Relaxed structures from a DFT study of the reaction BCl3(g) + H* → BCl2* + HCl(g) (exchange with a surface group; the two bonds swap partners) at a surface Si atom on H-covered Si(001)-2×1

They can include metastable forms and reference structures, such as a clean host or a free molecule. Learned potentials proposed many of the starting structures, and made any amorphous part.

A slab (BCl3H48Si112), relaxed in r2SCAN+rVV10 with the first 64 atoms held:
164
Lattice="15.3748 0 0 0 15.3748 0 0 0 25" pbc="T T F"
H 1.922 0.789 6
H 5.766 0.789 6
H 9.609 0.789 6
H 13.453 0.789 6
H 1.922 3.055 6
H 5.766 3.055 6
H 9.609 3.055 6
H 13.453 3.055 6
H 1.922 4.633 6
H 5.766 4.633 6
H 9.609 4.633 6
H 13.453 4.633 6
H 1.922 6.899 6
H 5.766 6.899 6
H 9.609 6.899 6
H 13.453 6.899 6
H 1.922 8.476 6
H 5.766 8.476 6
H 9.609 8.476 6
H 13.453 8.476 6
H 1.922 10.742 6
H 5.766 10.742 6
H 9.609 10.742 6
H 13.453 10.742 6
H 1.922 12.32 6
H 5.766 12.32 6
H 9.609 12.32 6
H 13.453 12.32 6
H 1.922 14.586 6
H 5.766 14.586 6
H 9.609 14.586 6
H 13.453 14.586 6
Si 1.922 1.922 6.968
Si 5.766 1.922 6.968
Si 9.609 1.922 6.968
Si 13.453 1.922 6.968
Si 1.922 5.766 6.968
Si 5.766 5.766 6.968
Si 9.609 5.766 6.968
Si 13.453 5.766 6.968
Si 1.922 9.609 6.968
Si 5.766 9.609 6.968
Si 9.609 9.609 6.968
Si 13.453 9.609 6.968
Si 1.922 13.453 6.968
Si 5.766 13.453 6.968
Si 9.609 13.453 6.968
Si 13.453 13.453 6.968
Si 0 1.922 8.327
Si 3.844 1.922 8.327
Si 7.687 1.922 8.327
Si 11.531 1.922 8.327
Si 0 5.766 8.327
Si 3.844 5.766 8.327
Si 7.687 5.766 8.327
Si 11.531 5.766 8.327
Si 0 9.609 8.327
Si 3.844 9.609 8.327
Si 7.687 9.609 8.327
Si 11.531 9.609 8.327
Si 0 13.453 8.327
Si 3.844 13.453 8.327
Si 7.687 13.453 8.327
Si 11.531 13.453 8.327
Si 3.877 0 9.684
Si 7.654 0 9.684
Si 11.564 0 9.684
Si 15.342 0 9.684
Si 3.877 3.844 9.685
Si 7.653 3.844 9.685
Si 11.563 3.843 9.683
Si 15.343 3.844 9.684
Si 3.877 7.687 9.685
Si 7.653 7.687 9.685
Si 11.563 7.687 9.684
Si 15.343 7.687 9.684
Si 3.877 11.531 9.684
Si 7.654 11.531 9.684
Si 11.564 11.532 9.682
Si 15.342 11.532 9.682
Si 1.922 -0.001 10.958
Si 9.609 -0.001 10.958
Si 1.923 3.845 10.959
Si 9.609 3.843 10.958
Si 1.923 7.686 10.96
Si 9.608 7.686 10.959
Si 1.922 11.532 10.956
Si 9.609 11.533 10.956
Si 5.766 0 11.127
Si 13.453 -0.001 11.124
Si 5.765 3.846 11.129
Si 13.453 3.842 11.122
Si 5.765 7.685 11.129
Si 13.453 7.688 11.123
Si 5.765 11.531 11.127
Si 13.453 11.534 11.122
Si 1.921 1.921 12.272
Si 9.61 1.921 12.274
Si 1.926 5.765 12.279
Si 9.607 5.763 12.276
Si 1.921 9.611 12.271
Si 9.61 9.611 12.27
Si 1.922 13.453 12.274
Si 9.609 13.452 12.275
Si 5.766 1.923 12.529
Si 13.453 1.921 12.525
Si 5.763 5.766 12.537
Si 13.454 5.763 12.52
Si 5.763 9.608 12.529
Si 13.453 9.613 12.52
Si 5.765 13.452 12.529
Si 13.453 13.453 12.527
Si 0.108 1.921 13.765
Si 3.733 1.921 13.766
Si 7.799 1.922 13.768
Si 11.424 1.92 13.765
Si 0.106 5.764 13.763
Si 3.734 5.768 13.783
Si 7.796 5.76 13.776
Si 11.426 5.762 13.762
Si 0.105 9.613 13.761
Si 3.731 9.61 13.768
Si 7.797 9.614 13.763
Si 11.425 9.614 13.761
Si 0.109 13.453 13.767
Si 3.734 13.452 13.769
Si 7.797 13.452 13.769
Si 11.422 13.452 13.767
Si 0.717 0 14.986
Si 3.125 0 14.987
Si 8.406 0 14.988
Si 10.815 0 14.986
Si 0.712 3.843 14.985
Si 3.119 3.839 14.989
Si 8.413 3.838 14.994
Si 10.82 3.842 14.986
Si 0.703 7.689 14.978
Si 3.107 7.694 14.989
Si 8.427 7.691 14.965
Si 10.829 7.688 14.976
Si 0.716 11.53 14.987
Si 3.125 11.53 14.989
Si 8.406 11.53 14.99
Si 10.815 11.531 14.987
H 0.18 0.001 16.38
H 3.66 0.002 16.381
H 7.872 0 16.382
H 11.351 0 16.38
H 0.176 3.841 16.379
H 3.643 3.818 16.386
H 7.89 3.826 16.391
H 11.358 3.844 16.379
H 0.167 7.691 16.372
H 3.609 7.715 16.39
H 7.925 7.711 16.369
H 11.353 7.689 16.375
H 0.178 11.529 16.379
H 3.661 11.528 16.383
H 7.87 11.525 16.383
H 11.352 11.529 16.38
Cl 5.701 5.845 17.554
Cl 5.838 8.77 18.295
B 6.502 7.162 18.368
Cl 7.939 6.853 19.3

A slab (BCl3H48Si112), relaxed in r2SCAN+rVV10 with the first 64 atoms held:
164
Lattice="15.3748 0 0 0 15.3748 0 0 0 25" pbc="T T F"
H 1.922 0.789 6
H 5.766 0.789 6
H 9.609 0.789 6
H 13.453 0.789 6
H 1.922 3.055 6
H 5.766 3.055 6
H 9.609 3.055 6
H 13.453 3.055 6
H 1.922 4.633 6
H 5.766 4.633 6
H 9.609 4.633 6
H 13.453 4.633 6
H 1.922 6.899 6
H 5.766 6.899 6
H 9.609 6.899 6
H 13.453 6.899 6
H 1.922 8.476 6
H 5.766 8.476 6
H 9.609 8.476 6
H 13.453 8.476 6
H 1.922 10.742 6
H 5.766 10.742 6
H 9.609 10.742 6
H 13.453 10.742 6
H 1.922 12.32 6
H 5.766 12.32 6
H 9.609 12.32 6
H 13.453 12.32 6
H 1.922 14.586 6
H 5.766 14.586 6
H 9.609 14.586 6
H 13.453 14.586 6
Si 1.922 1.922 6.968
Si 5.766 1.922 6.968
Si 9.609 1.922 6.968
Si 13.453 1.922 6.968
Si 1.922 5.766 6.968
Si 5.766 5.766 6.968
Si 9.609 5.766 6.968
Si 13.453 5.766 6.968
Si 1.922 9.609 6.968
Si 5.766 9.609 6.968
Si 9.609 9.609 6.968
Si 13.453 9.609 6.968
Si 1.922 13.453 6.968
Si 5.766 13.453 6.968
Si 9.609 13.453 6.968
Si 13.453 13.453 6.968
Si 0 1.922 8.327
Si 3.844 1.922 8.327
Si 7.687 1.922 8.327
Si 11.531 1.922 8.327
Si 0 5.766 8.327
Si 3.844 5.766 8.327
Si 7.687 5.766 8.327
Si 11.531 5.766 8.327
Si 0 9.609 8.327
Si 3.844 9.609 8.327
Si 7.687 9.609 8.327
Si 11.531 9.609 8.327
Si 0 13.453 8.327
Si 3.844 13.453 8.327
Si 7.687 13.453 8.327
Si 11.531 13.453 8.327
Si 3.877 0 9.685
Si 7.654 0 9.684
Si 11.564 0 9.684
Si 15.342 0 9.684
Si 3.877 3.844 9.685
Si 7.653 3.844 9.685
Si 11.563 3.843 9.683
Si 15.343 3.843 9.683
Si 3.877 7.687 9.685
Si 7.654 7.687 9.685
Si 11.563 7.687 9.684
Si 15.343 7.687 9.684
Si 3.877 11.531 9.684
Si 7.653 11.531 9.684
Si 11.563 11.532 9.682
Si 15.343 11.532 9.682
Si 1.922 0 10.959
Si 9.609 0 10.959
Si 1.923 3.844 10.958
Si 9.609 3.843 10.957
Si 1.923 7.687 10.96
Si 9.608 7.687 10.96
Si 1.922 11.532 10.957
Si 9.609 11.532 10.956
Si 5.766 0 11.128
Si 13.453 0 11.125
Si 5.765 3.845 11.129
Si 13.453 3.84 11.121
Si 5.765 7.687 11.129
Si 13.453 7.687 11.123
Si 5.765 11.53 11.128
Si 13.453 11.534 11.12
Si 1.922 1.922 12.274
Si 9.609 1.922 12.274
Si 1.924 5.764 12.276
Si 9.608 5.763 12.275
Si 1.922 9.611 12.273
Si 9.609 9.612 12.273
Si 1.922 13.453 12.274
Si 9.609 13.452 12.274
Si 5.766 1.922 12.53
Si 13.453 1.921 12.526
Si 5.763 5.767 12.535
Si 13.454 5.761 12.518
Si 5.763 9.608 12.532
Si 13.453 9.614 12.518
Si 5.766 13.452 12.53
Si 13.453 13.453 12.526
Si 0.109 1.922 13.766
Si 3.734 1.922 13.769
Si 7.798 1.922 13.769
Si 11.423 1.921 13.766
Si 0.105 5.762 13.76
Si 3.732 5.768 13.778
Si 7.797 5.761 13.773
Si 11.428 5.76 13.76
Si 0.104 9.614 13.76
Si 3.731 9.608 13.772
Si 7.797 9.613 13.769
Si 11.427 9.615 13.76
Si 0.109 13.453 13.767
Si 3.734 13.452 13.769
Si 7.797 13.452 13.77
Si 11.422 13.453 13.767
Si 0.717 0 14.987
Si 3.125 0 14.988
Si 8.406 0 14.988
Si 10.815 0 14.987
Si 0.714 3.844 14.986
Si 3.122 3.842 14.99
Si 8.411 3.84 14.993
Si 10.818 3.843 14.986
Si 0.698 7.688 14.974
Si 3.1 7.69 14.986
Si 8.434 7.688 14.964
Si 10.835 7.687 14.973
Si 0.715 11.53 14.987
Si 3.124 11.531 14.99
Si 8.408 11.532 14.992
Si 10.816 11.531 14.987
H 0.181 0 16.38
H 3.66 0.001 16.382
H 7.872 0 16.382
H 11.351 0 16.38
H 0.176 3.844 16.379
H 3.652 3.833 16.387
H 7.882 3.834 16.389
H 11.357 3.845 16.379
H 0.162 7.688 16.368
H 3.591 7.699 16.39
H 7.947 7.695 16.372
H 11.358 7.688 16.371
H 0.177 11.529 16.379
H 3.657 11.533 16.385
H 7.874 11.531 16.386
H 11.355 11.529 16.38
Cl 5.727 6.031 17.679
Cl 5.764 9.041 17.975
B 6.443 7.477 18.34
Cl 7.802 7.353 19.42

A slab (BCl2H47Si112), relaxed in r2SCAN+rVV10 with the first 64 atoms held:
162
Lattice="15.3748 0 0 0 15.3748 0 0 0 25" pbc="T T F"
H 1.922 0.789 6
H 5.766 0.789 6
H 9.609 0.789 6
H 13.453 0.789 6
H 1.922 3.055 6
H 5.766 3.055 6
H 9.609 3.055 6
H 13.453 3.055 6
H 1.922 4.633 6
H 5.766 4.633 6
H 9.609 4.633 6
H 13.453 4.633 6
H 1.922 6.899 6
H 5.766 6.899 6
H 9.609 6.899 6
H 13.453 6.899 6
H 1.922 8.476 6
H 5.766 8.476 6
H 9.609 8.476 6
H 13.453 8.476 6
H 1.922 10.742 6
H 5.766 10.742 6
H 9.609 10.742 6
H 13.453 10.742 6
H 1.922 12.32 6
H 5.766 12.32 6
H 9.609 12.32 6
H 13.453 12.32 6
H 1.922 14.586 6
H 5.766 14.586 6
H 9.609 14.586 6
H 13.453 14.586 6
Si 1.922 1.922 6.968
Si 5.766 1.922 6.968
Si 9.609 1.922 6.968
Si 13.453 1.922 6.968
Si 1.922 5.766 6.968
Si 5.766 5.766 6.968
Si 9.609 5.766 6.968
Si 13.453 5.766 6.968
Si 1.922 9.609 6.968
Si 5.766 9.609 6.968
Si 9.609 9.609 6.968
Si 13.453 9.609 6.968
Si 1.922 13.453 6.968
Si 5.766 13.453 6.968
Si 9.609 13.453 6.968
Si 13.453 13.453 6.968
Si 0 1.922 8.327
Si 3.844 1.922 8.327
Si 7.687 1.922 8.327
Si 11.531 1.922 8.327
Si 0 5.766 8.327
Si 3.844 5.766 8.327
Si 7.687 5.766 8.327
Si 11.531 5.766 8.327
Si 0 9.609 8.327
Si 3.844 9.609 8.327
Si 7.687 9.609 8.327
Si 11.531 9.609 8.327
Si 0 13.453 8.327
Si 3.844 13.453 8.327
Si 7.687 13.453 8.327
Si 11.531 13.453 8.327
Si 3.876 0 9.684
Si 7.654 0 9.684
Si 11.565 0 9.683
Si 15.342 0 9.684
Si 3.876 3.844 9.684
Si 7.653 3.844 9.684
Si 11.565 3.843 9.682
Si 15.343 3.844 9.684
Si 3.876 7.688 9.685
Si 7.654 7.688 9.685
Si 11.563 7.688 9.684
Si 15.342 7.688 9.685
Si 3.878 11.53 9.685
Si 7.654 11.531 9.684
Si 11.565 11.531 9.683
Si 15.343 11.531 9.683
Si 1.922 0.001 10.959
Si 9.611 0 10.956
Si 1.923 3.846 10.96
Si 9.61 3.841 10.954
Si 1.922 7.687 10.959
Si 9.609 7.687 10.96
Si 1.922 11.532 10.958
Si 9.609 11.532 10.956
Si 5.765 0 11.126
Si 13.453 0.001 11.126
Si 5.763 3.843 11.126
Si 13.453 3.843 11.124
Si 5.765 7.686 11.127
Si 13.452 7.688 11.126
Si 5.766 11.529 11.129
Si 13.453 11.534 11.123
Si 1.922 1.923 12.275
Si 9.609 1.921 12.272
Si 1.924 5.767 12.278
Si 9.609 5.761 12.27
Si 1.921 9.611 12.273
Si 9.612 9.611 12.274
Si 1.922 13.454 12.275
Si 9.612 13.454 12.271
Si 5.764 1.922 12.528
Si 13.453 1.922 12.527
Si 5.76 5.765 12.528
Si 13.452 5.764 12.524
Si 5.764 9.605 12.533
Si 13.453 9.613 12.523
Si 5.765 13.453 12.526
Si 13.452 13.454 12.528
Si 0.109 1.923 13.768
Si 3.734 1.924 13.769
Si 7.797 1.92 13.766
Si 11.421 1.923 13.766
Si 0.106 5.764 13.765
Si 3.733 5.769 13.778
Si 7.794 5.756 13.757
Si 11.421 5.764 13.764
Si 0.106 9.613 13.764
Si 3.731 9.61 13.771
Si 7.801 9.612 13.771
Si 11.424 9.618 13.766
Si 0.109 13.454 13.768
Si 3.735 13.454 13.768
Si 7.798 13.452 13.76
Si 11.421 13.454 13.769
Si 0.718 0.001 14.988
Si 3.126 0.001 14.988
Si 10.812 0.002 14.986
Si 0.716 3.845 14.988
Si 3.125 3.845 14.992
Si 8.404 3.84 14.986
Si 10.812 3.844 14.986
Si 0.706 7.689 14.981
Si 3.11 7.692 14.991
Si 8.415 7.667 14.98
Si 10.825 7.693 14.979
Si 0.717 11.532 14.988
Si 3.125 11.532 14.989
Si 8.403 11.537 14.991
Si 10.811 11.534 14.993
Si 8.404 15.372 14.984
H 0.182 0.001 16.381
H 3.661 0.001 16.382
H 11.347 0.003 16.381
H 0.177 3.845 16.38
H 3.659 3.842 16.387
H 7.872 3.835 16.381
H 11.349 3.844 16.379
H 0.169 7.69 16.375
H 3.616 7.706 16.393
H 11.348 7.69 16.377
H 0.18 11.53 16.381
H 3.661 11.531 16.382
H 11.348 11.532 16.386
H 7.855 11.563 16.378
H 7.867 15.369 16.377
B 7.684 7.731 16.844
Cl 6.349 6.702 17.322
Cl 8.35 8.842 18.021
